Relaxed point defects in LiSbSe2 (Pnma)

Each is one defect in a periodic cell, named by the atoms that it adds and removes. Nearby atoms may have rearranged, and its site needn't be the most stable one. Unless it was free, the lattice is the bulk crystal's, which may come from another functional.

One Sb vacancy (Li16Sb15Se32, net moment 1 μB), relaxed in r2SCAN+rVV10:
63
Lattice="6.2331 -8.0959 0 6.2331 8.0959 0 12.4662 0 15.889" pbc="T T T"
Sb 4.652 3.185 0.788
Sb 4.61 -4.919 0.896
Sb 4.509 -0.874 0.887
Sb 10.864 -0.78 0.923
Se 7.117 -0.992 1.238
Se 7.156 7.251 1.298
Se 7.098 -4.83 1.424
Se 7.133 3.184 1.361
Se 10.26 -2.816 2.546
Se 4.18 1.113 2.606
Se 10.199 5.233 2.603
Li 7.836 -6.927 2.697
Se 10.326 1.173 2.683
Li 7.734 1.153 2.766
Li 7.606 5.233 2.773
Li 7.683 -2.879 2.89
Li 10.767 -3.107 5.092
Li 10.785 4.976 5.105
Li 10.796 -7.189 5.153
Li 10.853 0.891 5.183
Se 7.134 -3.152 5.334
Se 13.365 -3.157 5.28
Se 7.156 0.855 5.281
Se 13.431 0.897 5.254
Se 10.214 2.941 6.548
Se 10.213 -5.14 6.571
Se 10.209 -1.14 6.616
Se 16.441 -1.115 6.578
Sb 13.926 -5.2 6.996
Sb 7.681 -1.146 7.048
Sb 13.911 -1.145 7.006
Sb 13.932 2.872 7.046
Sb 11.004 4.9 8.825
Sb 10.954 -3.185 8.881
Sb 17.228 0.839 8.862
Sb 11.017 0.861 8.888
Se 14.705 -3.154 9.267
Se 8.487 0.9 9.301
Se 14.701 0.883 9.293
Se 14.681 4.89 9.391
Se 17.777 -1.151 10.573
Se 11.546 -1.131 10.609
Se 11.586 2.927 10.568
Se 17.651 2.886 10.63
Li 14.058 -5.183 10.674
Li 14.149 -1.161 10.78
Li 14.144 6.991 10.777
Li 14.18 2.765 11.009
Li 17.076 -4.902 12.964
Li 10.964 -0.789 13.09
Li 17.257 -0.842 13.078
Li 18.236 3.243 13.06
Se 14.568 -4.849 13.16
Se 14.708 -0.798 13.237
Se 20.861 -0.887 13.302
Se 13.944 1.925 13.789
Se 17.975 -6.764 14.358
Se 17.776 -2.934 14.475
Se 17.834 1.203 14.511
Se 17.816 5.247 14.529
Sb 20.4 1.234 14.838
Sb 14.111 -2.606 15.016
Sb 20.202 -2.902 15.204
